Relaxed structures from a DFT study of a Ga dangling bond (backed by three As) near the interface of Al2O3 on In0.5Ga0.5As(110)

They can include metastable forms and reference structures, such as a clean host or a free molecule. Learned potentials proposed many of the starting structures, and made any amorphous part.

A periodic cell (Al120As108Ga60H7In48O180, charge +1), relaxed in HSE06:
523
Lattice="11.849 12.4576 0 -11.849 12.4576 0 0.4713 -0.3127 30.4117" pbc="T T T"
As 1.659 16.582 0.145
As 1.665 4.116 0.205
As 1.642 8.234 0.232
As -4.485 8.254 0.175
As 7.374 8.257 0.178
As 1.637 20.689 0.188
As -10.203 12.445 0.315
As 1.644 12.42 0.32
As -4.009 16.586 0.432
As 7.814 16.589 0.425
Ga 3.109 18.646 0.485
Ga -2.952 6.441 0.645
Ga -2.746 14.345 0.64
Ga 9.078 14.361 0.625
Ga -2.899 10.016 0.711
Ga 8.962 10.028 0.713
Ga -2.928 18.91 0.661
Ga -9.099 10.293 0.822
As -4.083 12.271 0.833
As 7.761 12.275 0.831
Ga 2.768 10.319 0.888
Ga -9.05 14.523 0.931
Ga 2.775 14.55 0.867
Ga 2.769 6.178 0.97
H -3.258 12.287 2.107
H 8.588 12.291 2.104
In 0.192 4.115 2.432
In 0.249 16.587 2.36
In 0.296 20.676 2.441
In -5.774 8.206 2.469
In 0.236 8.224 2.505
In 6.119 8.262 2.476
In -11.66 12.35 2.502
In 0.195 12.364 2.511
In -5.676 16.566 2.502
In 6.127 16.624 2.5
As -1.358 2.009 2.618
As -1.421 6.193 2.562
As 4.538 6.166 2.633
As -7.425 10.251 2.611
As -1.395 10.261 2.633
As -1.336 14.489 2.626
As 4.473 14.576 2.626
As 4.452 18.623 2.579
As -1.387 18.655 2.556
As -1.382 22.695 2.635
As 4.441 10.267 2.652
In -5.973 12.372 2.709
In 5.871 12.415 2.706
As -7.353 14.555 2.666
As 1.709 4.112 4.603
Ga -2.817 6.182 4.65
As -4.212 8.24 4.59
As 1.752 8.218 4.64
As 7.657 8.239 4.602
As -10.111 12.391 4.631
As 1.74 12.398 4.638
As -4.162 16.561 4.63
As 1.706 16.575 4.58
As 7.666 16.559 4.619
Ga -2.784 18.64 4.635
As 1.75 20.674 4.622
Ga 3.131 6.149 4.705
Ga -8.762 10.298 4.699
Ga -2.84 10.303 4.668
Ga 3.083 10.31 4.727
Ga 9.02 10.316 4.66
As -4.226 12.395 4.677
As 7.62 12.4 4.675
Ga -8.77 14.496 4.727
Ga -2.821 14.467 4.65
Ga 3.081 14.511 4.701
Ga 9.014 14.477 4.655
Ga 3.142 18.608 4.661
As -1.466 2.014 6.717
In 0.12 4.096 6.698
As -1.47 6.17 6.723
As 4.487 6.16 6.747
In -5.783 8.234 6.699
In 0.119 8.242 6.697
In 6.076 8.24 6.703
As -7.368 10.32 6.727
As -1.461 10.33 6.712
As 4.486 10.321 6.742
In -11.712 12.404 6.706
In 0.136 12.406 6.71
As -1.464 14.474 6.72
In -5.766 16.544 6.72
In 0.131 16.552 6.676
In 6.073 16.552 6.717
As -1.46 18.628 6.721
As 4.474 18.619 6.73
In 0.129 20.702 6.678
As -1.46 22.788 6.71
In -5.788 12.405 6.785
In 6.06 12.416 6.784
As -7.384 14.484 6.772
As 4.459 14.487 6.759
As 1.701 4.097 8.789
Ga -2.83 6.169 8.811
Ga 3.072 6.169 8.786
As -4.19 8.246 8.778
As 7.665 8.246 8.781
As 1.71 8.25 8.771
Ga -8.763 10.32 8.772
Ga -2.83 10.328 8.783
Ga 3.085 10.322 8.783
Ga 9.021 10.332 8.781
As -10.131 12.401 8.788
As -4.193 12.408 8.845
As 1.718 12.401 8.791
As 7.655 12.409 8.843
Ga -8.775 14.485 8.838
Ga -2.821 14.476 8.809
Ga 3.074 14.488 8.829
Ga 9.025 14.479 8.807
As -4.19 16.548 8.807
As 7.654 16.548 8.802
As 1.699 16.556 8.78
Ga -2.823 18.626 8.807
Ga 3.074 18.628 8.773
As 1.709 20.708 8.762
As 4.466 6.168 10.816
As -7.365 10.326 10.798
As -1.482 10.333 10.844
As 4.486 10.326 10.804
As 4.462 18.626 10.811
As -1.481 22.791 10.843
In 0.13 -0.051 10.876
As -1.472 2.025 10.883
In 0.13 4.09 10.897
As -1.463 6.171 10.886
In -5.795 8.236 10.853
In 6.057 8.237 10.854
In 0.124 8.259 10.864
In -5.81 12.424 10.917
In 0.129 12.406 10.878
In 6.039 12.427 10.916
As -7.409 14.485 10.911
As -1.471 14.484 10.887
As 4.438 14.485 10.906
In -5.798 16.547 10.884
In 0.133 16.547 10.89
In 6.048 16.548 10.88
As -1.46 18.628 10.886
In 0.128 20.717 10.857
Ga 3.109 6.176 12.871
As 1.755 8.262 12.905
Ga -8.689 10.325 12.868
Ga 3.159 10.325 12.873
Ga -2.938 10.352 12.852
Ga 8.912 10.353 12.851
As -10.099 12.373 12.938
As 1.75 12.372 12.939
Ga 8.977 14.487 12.948
As 1.762 16.553 12.95
Ga 3.109 18.634 12.867
As 1.755 20.72 12.901
As 1.763 4.095 12.952
Ga -2.858 6.17 12.951
As -4.242 8.23 12.955
As 7.609 8.23 12.956
As -4.266 12.446 13.018
As 7.583 12.445 13.017
Ga -8.74 14.459 13.021
Ga -2.869 14.487 12.953
Ga 3.108 14.459 13.018
As -4.245 16.568 12.992
As 7.602 16.567 12.987
Ga -2.854 18.628 12.951
As -1.392 2.057 14.939
In 0.09 8.325 14.931
As -1.582 10.294 14.86
As -7.27 10.397 14.881
As 4.578 10.396 14.885
In -0.003 12.348 14.883
In 11.846 12.347 14.882
As -1.392 14.515 14.948
In 0.094 20.783 14.93
As -1.581 22.751 14.858
In 0.188 4.109 15.033
As -1.421 6.177 14.985
As 4.374 6.17 14.982
In -5.851 8.22 15.044
In 5.999 8.219 15.045
In 0.19 16.567 15.033
As -1.418 18.634 14.987
As 4.374 18.629 14.979
In -5.859 16.549 15.09
In 5.985 16.55 15.082
As -7.396 14.461 15.154
As 4.451 14.459 15.151
In -5.617 12.457 15.316
In 6.231 12.457 15.314
Ga 2.601 6.454 16.697
Ga -8.837 10.295 16.737
Ga 3.009 10.297 16.739
Ga 2.603 18.909 16.696
Ga -2.919 10.282 16.934
Ga 8.932 10.279 16.933
As -10.23 12.365 16.918
As 1.618 12.368 16.92
As -3.959 16.336 16.948
As 7.884 16.338 16.94
Ga -2.844 6.057 16.995
Ga -9.049 14.487 17.022
Ga 2.799 14.491 17.021
Ga -2.839 18.513 17
As 1.36 8.48 17.141
As 1.364 20.937 17.139
As -4.282 8.094 17.17
As 7.569 8.092 17.169
Ga -2.322 14.295 17.236
Ga 9.513 14.298 17.218
As 1.476 4.251 17.325
As 1.478 16.71 17.324
As -4.033 12.463 17.442
As 7.816 12.461 17.439
H -7.89 10.394 18.008
H 3.953 10.391 18.012
H -4.732 16.447 18.243
H 7.111 16.443 18.236
O 3.578 6.635 18.331
O -1.521 9.977 18.299
O 3.577 19.093 18.333
O -1.521 22.428 18.298
O -1.105 2.776 18.424
O -1.095 15.247 18.437
O -1.9 5.529 18.836
O -1.896 17.993 18.842
O -8.457 13.907 18.897
O 3.388 13.91 18.898
Al -0.567 4.382 19.034
O -1.396 12.909 19.072
O 10.454 12.898 19.073
O -6.87 16.516 19.143
O 4.976 16.517 19.142
Al -0.556 16.855 19.055
Al -0.867 11.327 19.219
Al 10.985 11.318 19.218
Al -9.754 12.589 19.285
Al 2.091 12.597 19.287
Al 3.79 5.281 19.404
Al 3.789 17.739 19.407
Al 3.859 7.847 19.574
Al -4.814 8.441 19.62
Al 7.035 8.442 19.616
O -6.688 9.022 19.587
O 5.161 9.024 19.585
Al 3.858 20.303 19.576
Al -2.116 9.096 19.735
O -3.805 9.867 19.698
O 8.044 9.868 19.693
O 0.793 11.17 19.733
Al -2.117 21.551 19.735
O 0.796 23.62 19.73
Al -0.704 1.791 19.941
O -3.093 7.653 19.867
O -3.095 20.11 19.871
Al -0.708 14.258 19.951
Al -7.833 15.135 19.992
Al 4.013 15.137 19.993
O -5.586 11.561 20.075
O 6.263 11.562 20.071
O 2.781 4.079 20.235
Al -2.856 6.019 20.243
O 2.776 16.539 20.236
Al -2.855 18.478 20.248
O 1.093 1.352 20.261
O 2.3 8.372 20.349
Al -6.997 10.608 20.337
Al 4.852 10.611 20.335
O -8.651 11.275 20.256
O 3.198 11.281 20.256
O 1.089 13.816 20.267
O 0.74 5.722 20.441
O -5.922 14.751 20.425
O 5.927 14.753 20.421
Al -5.616 16.468 20.403
Al 6.23 16.47 20.401
O 0.722 18.169 20.431
O 2.296 20.822 20.352
O -4.508 5.376 20.534
O 4.52 6.498 20.518
Al 1.889 10.109 20.54
O -4.507 17.835 20.533
O 4.521 18.956 20.521
Al 1.888 22.56 20.542
O -0.919 3.595 20.699
O -0.573 8.527 20.684
O -0.93 16.057 20.715
O -0.574 20.982 20.685
O -1.784 10.723 20.776
O 10.066 10.717 20.777
Al -3.754 11.194 20.774
Al 8.096 11.193 20.77
Al -5.541 13.126 20.767
Al 6.312 13.129 20.761
Al 0.796 7.402 20.912
Al 0.789 19.851 20.91
O -3.814 12.976 21.125
O 8.039 12.975 21.116
O -5.154 7.941 21.394
O 6.693 7.944 21.39
Al 1.667 4.621 21.493
Al 1.658 17.076 21.493
Al 5.933 6.319 21.598
Al 5.931 18.776 21.606
O -1.195 13.664 21.7
O 10.664 13.658 21.693
O -8.311 14.59 21.672
O 3.535 14.593 21.674
Al 1.844 1.784 21.783
Al 1.841 14.244 21.788
O -2.019 5.925 21.857
O -6.402 16.958 21.923
O 5.439 16.958 21.92
O -2.027 18.383 21.868
Al -0.673 9.94 21.981
Al -0.674 22.392 21.983
O -6.877 10.18 22.112
O 4.975 10.184 22.11
O -6.616 12.863 22.084
O 5.241 12.868 22.082
Al -1.63 4.191 22.215
O 1.184 9.954 22.154
Al -2.852 13.87 22.241
Al 9.008 13.862 22.231
Al -1.641 16.649 22.233
O 1.184 22.412 22.157
O -4.1 10.48 22.404
O 7.75 10.482 22.402
O 1.133 3.201 22.511
Al -5.4 9.249 22.549
Al 6.451 9.251 22.544
O 1.129 15.66 22.517
O -3.119 15.604 22.62
O 8.746 15.596 22.601
O 2.624 5.431 22.735
O 0.573 7.091 22.727
O 2.616 17.893 22.725
O 0.567 19.54 22.723
Al -1.22 7.15 22.989
O -10.442 12.963 22.96
O 1.401 12.964 22.959
Al -7.039 14.421 22.991
Al 4.811 14.427 22.988
Al -1.222 19.603 23
Al -0.396 12.879 23.059
Al 11.461 12.874 23.053
O 5.193 6.591 23.166
O -1.431 8.876 23.192
Al -7.096 11.6 23.242
Al 4.755 11.606 23.241
O 5.187 19.047 23.173
O -1.428 21.331 23.199
Al 4.327 5.024 23.34
O -0.813 11.238 23.3
O 11.035 11.236 23.299
Al 4.312 17.484 23.335
O -0.719 4.382 23.701
Al 1.956 9.657 23.715
O -2.917 12.893 23.718
O 8.933 12.892 23.712
O -0.724 16.836 23.717
Al 1.956 22.119 23.72
O 2.888 8.177 23.837
O 2.883 20.639 23.837
Al 1.961 6.618 23.914
O -5.41 14.419 23.89
O 6.445 14.429 23.885
Al 1.957 19.075 23.918
Al -3.901 11.385 23.954
Al 7.949 11.384 23.952
O -7.585 15.864 24.037
O 4.269 15.87 24.042
O -8.655 10.9 24.134
O 3.193 10.895 24.126
Al -4.276 15.76 24.125
Al 7.6 15.758 24.101
O -5.719 8.725 24.182
O 6.137 8.726 24.178
O -5.601 11.684 24.198
O 6.25 11.691 24.2
O -7.768 13.194 24.167
O 4.082 13.191 24.155
Al 0.459 2.99 24.276
Al 0.46 15.448 24.292
O -0.672 1.555 24.362
Al 4.528 7.646 24.393
O -0.677 14.016 24.371
Al 4.519 20.102 24.402
Al -9.512 13.02 24.483
Al 2.34 13.021 24.476
O -1.728 6.701 24.609
Al -1.135 10.038 24.6
O -1.737 19.153 24.617
Al -1.135 22.498 24.604
O -4.984 17.182 24.707
O 6.934 17.207 24.653
O 3.615 6.022 24.916
O 0.692 9.681 24.915
O 3.59 18.483 24.91
O 0.692 22.149 24.919
O 2.05 2.235 24.966
O -2.983 10.282 24.96
O 8.865 10.281 24.961
O 2.055 14.691 24.959
Al -0.62 5.334 25.241
Al -2.35 13.743 25.223
Al 9.507 13.738 25.218
Al -5.851 13.128 25.268
Al 6.014 13.149 25.253
O 8.819 15.371 25.344
Al -0.621 17.788 25.256
O 0.91 6.386 25.391
O -3.041 15.378 25.354
O 0.898 18.851 25.39
Al -8.158 15.231 25.566
Al 3.687 15.241 25.571
O 0.229 3.837 25.833
Al -5.302 8.497 25.897
Al 6.551 8.498 25.893
O 0.237 16.295 25.851
Al -8.533 11.028 25.971
Al 3.31 11.02 25.96
O -9.796 12.264 26.043
O 2.047 12.255 26.03
O -4.139 12.928 25.958
O 7.714 12.933 25.955
O -4.328 7.002 26.068
Al -2.579 7.021 26.139
O -7.033 8.168 26.122
O 4.82 8.163 26.113
O -4.336 19.453 26.078
Al -2.585 19.474 26.148
O 4.911 11.434 26.315
O -6.929 11.464 26.313
O 5.006 14.249 26.332
O -6.836 14.259 26.341
Al -5.028 17.762 26.331
Al 6.846 17.758 26.282
O -1.078 10.303 26.38
O -1.079 22.771 26.384
Al 3.788 5.611 26.64
Al 3.778 18.066 26.638
O 3 3.984 26.725
O -1.646 5.645 26.745
O 2.99 16.441 26.732
O 2.515 9.702 26.818
Al 0.652 9.936 26.766
Al -2.871 10.09 26.779
Al 8.977 10.091 26.782
O -1.659 18.094 26.754
O 2.518 22.169 26.824
Al 0.654 22.403 26.77
O -4.717 9.809 26.917
O 7.132 9.804 26.92
O -1.769 13.87 26.873
O 10.091 13.87 26.866
Al 1.183 6.802 27.136
Al 8.976 15.493 27.146
O 5.368 17.886 27.069
Al 1.179 19.27 27.134
Al 1.321 3.661 27.201
O 5.361 5.469 27.164
Al -2.873 15.499 27.155
Al 1.319 16.123 27.241
O -2.403 8.358 27.268
O -2.403 20.816 27.271
O 2.899 6.956 27.444
O 2.895 19.418 27.43
Al 3.738 8.562 27.491
O -4.132 16.748 27.502
O 7.723 16.748 27.477
Al 3.734 21.021 27.509
O 0.308 8.262 27.591
O 0.302 20.729 27.578
Al -6.097 10.725 27.684
Al 5.746 10.712 27.686
Al -3.933 12.786 27.717
Al 7.904 12.787 27.716
O 0.948 1.991 27.828
Al -10.089 12.784 27.814
Al 1.754 12.778 27.794
O 0.939 14.43 27.809
O 0.75 5.245 27.94
O 0.741 17.722 27.942
O -2.778 11.458 27.971
O 0.503 11.454 27.953
O 9.064 11.463 27.97
O 0.502 23.923 27.957
Al 4.951 13.649 28.073
Al -6.889 13.662 28.082
Al -0.766 1.854 28.226
Al -0.767 14.308 28.23
O -1.453 3.499 28.303
Al -0.991 5.197 28.327
O -5.569 12.325 28.295
O 6.273 12.316 28.29
O -8.462 13.023 28.255
O 3.379 13.007 28.25
O -3.801 14.428 28.278
O 8.043 14.431 28.269
O -1.451 15.957 28.31
Al -0.993 17.658 28.337
O 4.74 9.548 28.48
O -7.112 9.573 28.477
Al -1.195 8.239 28.601
Al -1.187 20.703 28.603
Al -1.125 11.469 28.764
Al 10.717 11.478 28.758
Al 6.947 15.758 28.845
Al -4.886 15.745 28.867
O -6.415 15.017 29.035
O 5.432 15.003 29.018
O -1.331 6.59 29.335
O -1.34 19.054 29.338
O -1.264 9.799 29.472
O -1.147 13.156 29.488
O 10.697 13.164 29.486
O -1.27 22.266 29.468
H 4.653 18.343 29.745
